Relaxed structures: Fm-3m Yb(100) on Fm-3m Au(100)

5 cells of Yb(100) on 8 of Au(100), with [031] along [001]; the film is strained by −2.8% and −2.8% in the plane and +3.9% along its normal. The learned potential PET-MAD placed the film on the substrate, for up to three pairs of terminations. DFT then relaxed up to 6 Å on each side of the interface, with the rest of the substrate held and the rest of the film rigid, and the same atoms of each slab alone.

The interface (Au48Yb25), relaxed in r2SCAN+rVV10:
73
Lattice="5.8147 5.8147 0 -5.8147 5.8147 0 0 0 38.4" pbc="T T F"
Au -1.451 4.355 6.967
Au 1.456 4.355 6.967
Au -4.358 7.262 6.967
Au -1.451 7.262 6.967
Au 1.456 7.262 6.967
Au 4.364 7.262 6.967
Au -1.451 10.17 6.967
Au 1.456 10.17 6.967
Au 0.001 2.9 9.004
Au -2.906 5.807 9.004
Au 0.001 5.807 9.004
Au 2.908 5.807 9.004
Au -2.906 8.715 9.004
Au 0.001 8.715 9.004
Au 2.908 8.715 9.004
Au 0.001 11.622 9.004
Au -1.447 1.457 11.071
Au -4.354 4.364 11.071
Au -1.447 4.364 11.071
Au 1.46 4.364 11.071
Au -4.354 7.271 11.071
Au -1.447 7.271 11.071
Au 1.46 7.271 11.071
Au -1.447 10.179 11.071
Au -2.909 5.855 13.019
Au -0.065 0.144 13.099
Au 2.85 3.063 13.108
Au 0.051 8.731 13.05
Au 2.89 8.704 13.113
Au -0.036 3.019 13.198
Au 0.12 5.811 13.184
Au 2.846 5.893 13.298
Au -1.417 7.318 14.884
Au 1.451 1.585 15.032
Au -4.348 4.445 15.011
Au -1.347 10.274 15.074
Au -1.533 4.484 15.153
Au 4.077 7.524 15.339
Au 2.112 5.509 16.256
Au 0.92 7.922 16.334
Au -2.795 8.725 16.818
Au 0.086 0.196 16.955
Yb 0.148 3.353 17.266
Au -1.327 6.167 17.399
Yb -3.454 4.299 17.898
Au 3.505 7.491 18.103
Au -0.466 9.276 18.515
Au 2.844 4.707 18.999
Yb 0.851 6.723 19.062
Yb -2.884 7.62 19.436
Yb 5.399 6.136 19.686
Au 0.276 3.437 20.342
Au -3.697 5.05 20.951
Yb -2.398 2.471 21.267
Yb -0.175 9.232 21.599
Yb 2.369 4.834 21.834
Yb -1.096 5.772 21.881
Yb 1.107 1.482 22.308
Yb -0.034 3.639 24.413
Yb -3.522 4.802 24.413
Yb 4.618 5.965 24.413
Yb 1.129 7.128 24.413
Yb -2.36 8.291 24.413
Yb 1.127 1.312 27.339
Yb -2.362 2.475 27.339
Yb 2.29 4.801 27.339
Yb -1.199 5.964 27.339
Yb -0.036 9.453 27.339
Yb -0.035 3.638 30.22
Yb -3.523 4.801 30.22
Yb 4.617 5.964 30.22
Yb 1.128 7.127 30.22
Yb -2.361 8.29 30.22

The strained slab of Fm-3m Yb(100) alone (Yb25), relaxed in r2SCAN+rVV10:
25
Lattice="5.8147 5.8147 0 -5.8147 5.8147 0 0 0 25.6" pbc="T T F"
Yb 2.721 3.035 7.631
Yb -0.768 4.198 7.631
Yb -4.257 5.361 7.631
Yb 3.884 6.524 7.631
Yb 0.395 7.687 7.631
Yb 0.395 1.873 10.197
Yb 1.558 5.361 10.197
Yb -1.931 6.524 10.197
Yb 2.72 8.85 10.197
Yb -0.768 10.013 10.197
Yb 2.721 3.036 12.818
Yb -0.768 4.199 12.818
Yb -4.257 5.362 12.818
Yb 3.884 6.525 12.818
Yb 0.395 7.688 12.818
Yb 0.392 1.872 15.745
Yb 1.555 5.361 15.745
Yb -1.933 6.524 15.745
Yb 2.718 8.85 15.745
Yb -0.771 10.013 15.745
Yb 2.72 3.035 18.625
Yb -0.769 4.198 18.625
Yb -4.258 5.361 18.625
Yb 3.883 6.524 18.625
Yb 0.394 7.687 18.625
